Relaxed structures: Fm-3m Ir(111) on F-43m GaAs(111)B

9 cells of Ir(111) on 4 of GaAs(111)B, with [1-10] along [10-1]; the film is strained by −1.7% and −1.7% in the plane and +1.0% along its normal. The learned potential PET-MAD placed the film on the substrate, for up to three pairs of terminations. DFT then relaxed up to 6 Å on each side of the interface, with the rest of the substrate held and the rest of the film rigid, and the same atoms of each slab alone.

The interface (As28Ga28Ir54), relaxed in r2SCAN+rVV10:
110
Lattice="7.9899 0 0 -3.9949 6.9194 0 0 0 48" pbc="T T F"
As -2.003 5.761 6.696
Ga -2.003 3.704 8.254
Ga -3.782 6.794 8.262
Ga -0.223 6.79 8.264
As 5.984 1.148 8.783
Ga 1.994 3.463 9.137
As 1.994 1.129 9.402
As -0.03 4.619 9.402
As 4.017 4.624 9.406
Ga 5.992 1.155 11.5
Ga 1.997 1.166 11.824
Ga 0.011 4.606 11.824
Ga 3.985 4.607 11.827
As 0 2.307 12.558
As 3.995 2.307 12.558
As -1.998 5.766 12.558
As 1.998 5.766 12.558
Ga 0 2.307 15.004
Ga 3.995 2.307 15.004
Ga -1.998 5.766 15.004
Ga 1.998 5.766 15.004
As 0 0 15.82
As 3.995 0 15.82
As -1.997 3.46 15.82
As 1.997 3.46 15.82
Ga 0 0 18.266
Ga 3.995 0 18.266
Ga -1.997 3.46 18.266
Ga 1.997 3.46 18.266
As 1.998 1.153 19.082
As 5.992 1.153 19.082
As 0 4.613 19.082
As 3.995 4.613 19.082
Ga 1.998 1.153 21.528
Ga 5.992 1.153 21.528
Ga 0 4.613 21.528
Ga 3.995 4.613 21.528
As 0 2.307 22.344
As 3.995 2.307 22.344
As -1.998 5.766 22.344
As 1.998 5.766 22.344
Ga 0 2.295 24.769
Ga 3.993 2.309 24.85
Ga -1.987 5.762 24.774
Ga 2.009 5.775 24.769
As -1.952 3.474 25.606
As 1.95 3.489 25.591
As 0.012 6.874 25.606
As -3.982 6.914 25.699
Ga -1.28 3.904 27.992
Ga 1.252 3.892 27.98
Ga -0.026 6.077 27.992
Ga 7.974 0.01 28.198
As 2.368 1.391 28.202
As 5.568 1.399 28.202
As 3.976 4.175 28.202
Ir 3.975 0.741 29.998
Ir 2.615 3.104 29.998
Ir 5.341 3.108 29.998
Ir 6.655 0.772 30.239
Ir -0.014 3.095 30.198
Ir -1.346 5.391 30.222
Ir 1.308 5.385 30.199
Ir 1.301 0.772 30.268
Ir 3.978 5.409 30.269
Ir 5.319 0.006 32.432
Ir 1.332 2.315 32.443
Ir 3.989 2.311 32.374
Ir 6.65 2.311 32.432
Ir -0.002 4.615 32.447
Ir 2.657 4.61 32.444
Ir 2.661 0.003 32.452
Ir 7.986 0.003 32.498
Ir 5.324 4.615 32.452
Ir 5.336 1.533 34.644
Ir 0.009 1.538 34.684
Ir 2.675 1.536 34.655
Ir -1.328 3.838 34.654
Ir 1.339 3.841 34.658
Ir 4.003 3.837 34.654
Ir -2.653 6.146 34.694
Ir 2.669 6.144 34.684
Ir 0.009 6.152 34.653
Ir 1.335 0.768 36.903
Ir 3.999 0.768 36.903
Ir 6.662 0.768 36.903
Ir 0.004 3.074 36.903
Ir 2.667 3.074 36.903
Ir 5.33 3.074 36.903
Ir -1.328 5.381 36.903
Ir 1.335 5.381 36.903
Ir 3.999 5.381 36.903
Ir -1.325 2.304 39.121
Ir 1.339 2.304 39.121
Ir 4.002 2.304 39.121
Ir -2.656 4.61 39.121
Ir 0.007 4.61 39.121
Ir 2.67 4.61 39.121
Ir -3.988 6.917 39.121
Ir -1.325 6.917 39.121
Ir 1.339 6.917 39.121
Ir 0.008 1.535 41.311
Ir 2.671 1.535 41.311
Ir 5.334 1.535 41.311
Ir -1.324 3.842 41.311
Ir 1.339 3.842 41.311
Ir 4.003 3.842 41.311
Ir -2.656 6.148 41.311
Ir 0.008 6.148 41.311
Ir 2.671 6.148 41.311

The strained slab of Fm-3m Ir(111) alone (Ir54), relaxed in r2SCAN+rVV10:
54
Lattice="7.9899 0 0 -3.9949 6.9194 0 0 0 25.6" pbc="T T F"
Ir 1.326 0.773 7.27
Ir 3.99 0.773 7.27
Ir 6.653 0.773 7.27
Ir -0.005 3.08 7.27
Ir 2.658 3.08 7.27
Ir 5.321 3.08 7.27
Ir -1.337 5.387 7.27
Ir 1.326 5.387 7.27
Ir 3.99 5.386 7.27
Ir 0.001 0.001 9.462
Ir 2.664 0.001 9.462
Ir 5.328 0.001 9.462
Ir -1.331 2.307 9.462
Ir 1.332 2.307 9.462
Ir 3.996 2.307 9.462
Ir -2.663 4.614 9.462
Ir 0.001 4.614 9.462
Ir 2.664 4.614 9.462
Ir 0.02 1.528 11.691
Ir 2.684 1.528 11.691
Ir 5.347 1.528 11.691
Ir -1.311 3.834 11.691
Ir 1.352 3.834 11.691
Ir 4.015 3.834 11.691
Ir -2.643 6.14 11.691
Ir 0.02 6.141 11.691
Ir 2.684 6.141 11.691
Ir 1.327 0.773 13.924
Ir 3.99 0.773 13.924
Ir 6.653 0.773 13.924
Ir -0.005 3.08 13.924
Ir 2.658 3.08 13.924
Ir 5.322 3.08 13.924
Ir -1.337 5.386 13.924
Ir 1.327 5.386 13.924
Ir 3.99 5.386 13.924
Ir -0.002 0.003 16.142
Ir 2.661 0.003 16.142
Ir 5.325 0.003 16.142
Ir -1.334 2.309 16.142
Ir 1.33 2.309 16.142
Ir 3.993 2.309 16.142
Ir -2.665 4.616 16.142
Ir -0.002 4.616 16.142
Ir 2.661 4.616 16.142
Ir -0.001 1.541 18.332
Ir 2.662 1.541 18.332
Ir 5.326 1.541 18.332
Ir -1.333 3.847 18.332
Ir 1.331 3.847 18.332
Ir 3.994 3.847 18.332
Ir -2.664 6.154 18.332
Ir -0.001 6.154 18.332
Ir 2.662 6.154 18.332

The interface (As28Ga28Ir54), relaxed in r2SCAN+rVV10:
110
Lattice="7.9899 0 0 -3.9949 6.9194 0 0 0 48" pbc="T T F"
Ga 3.992 2.481 7.113
Ga -2.154 5.673 7.114
Ga 2.153 5.671 7.109
As -0.003 0.291 7.197
As -1.746 3.308 7.196
As 1.741 3.31 7.194
As 0 6.915 7.257
Ga 0.002 0.004 9.679
Ga -1.991 3.454 9.679
Ga 1.993 3.455 9.676
Ga 0.003 6.918 9.753
As 1.993 1.155 10.543
As 6.001 1.155 10.544
As 0.002 4.604 10.543
As 3.996 4.611 10.533
Ga 1.998 1.153 12.98
Ga 5.992 1.153 12.98
Ga 0 4.613 12.98
Ga 3.995 4.613 12.98
As 0 2.307 13.795
As 3.995 2.307 13.795
As -1.998 5.766 13.795
As 1.998 5.766 13.795
Ga 0 2.307 16.242
Ga 3.995 2.307 16.242
Ga -1.998 5.766 16.242
Ga 1.998 5.766 16.242
As 0 0 17.057
As 3.995 0 17.057
As -1.997 3.46 17.057
As 1.997 3.46 17.057
Ga 0 0 19.504
Ga 3.995 0 19.504
Ga -1.997 3.46 19.504
Ga 1.997 3.46 19.504
As 1.998 1.153 20.319
As 5.992 1.153 20.319
As 0 4.613 20.319
As 3.995 4.613 20.319
Ga 1.998 1.153 22.765
Ga 5.992 1.153 22.765
Ga 0 4.613 22.765
Ga 3.995 4.613 22.765
As -0.049 2.281 23.547
As 4.044 2.278 23.544
As 1.995 5.82 23.545
As -1.998 5.765 23.751
As 1.995 3.46 25.789
Ga -0.15 2.231 26.012
Ga 4.143 2.219 26.013
Ga 1.986 5.93 26.01
Ga -2.006 5.767 26.372
As 4.067 0.039 27.166
As 7.905 0.045 27.15
As 5.991 3.371 27.172
Ga 2.027 3.431 28.031
Ir 4.619 0.338 29.577
Ir 7.375 0.341 29.565
Ir 5.999 2.728 29.583
Ir 1.997 0.377 29.838
Ir 3.394 2.638 29.835
Ir 0.608 2.651 29.836
Ir -0.659 4.979 29.849
Ir 1.99 5.047 29.837
Ir 4.654 4.98 29.838
Ir 5.989 1.139 31.848
Ir 0.654 1.139 32.009
Ir 3.328 1.135 32.014
Ir -0.684 3.444 32.017
Ir 1.994 3.446 32
Ir 4.662 3.446 32.013
Ir -2 5.752 31.996
Ir 0.657 5.766 32.018
Ir 3.322 5.76 32.009
Ir -0.691 1.915 34.212
Ir 1.98 1.921 34.228
Ir 4.646 1.915 34.205
Ir -2.016 4.225 34.243
Ir 0.65 4.222 34.232
Ir 3.307 4.22 34.228
Ir -3.351 6.532 34.239
Ir -0.686 6.529 34.243
Ir 1.978 6.536 34.212
Ir 1.985 0.375 36.464
Ir 4.649 0.375 36.464
Ir 7.312 0.375 36.464
Ir 0.654 2.681 36.464
Ir 3.317 2.681 36.464
Ir 5.98 2.681 36.464
Ir -0.678 4.988 36.464
Ir 1.985 4.988 36.464
Ir 4.649 4.988 36.464
Ir 0.656 1.145 38.681
Ir 3.32 1.145 38.681
Ir 5.983 1.145 38.681
Ir -0.675 3.452 38.681
Ir 1.988 3.452 38.681
Ir 4.651 3.452 38.681
Ir -2.007 5.758 38.681
Ir 0.656 5.758 38.681
Ir 3.32 5.758 38.681
Ir -0.675 1.915 40.872
Ir 1.988 1.915 40.872
Ir 4.651 1.915 40.872
Ir -2.007 4.222 40.872
Ir 0.656 4.222 40.872
Ir 3.32 4.222 40.872
Ir -3.338 6.528 40.872
Ir -0.675 6.528 40.872
Ir 1.988 6.528 40.872
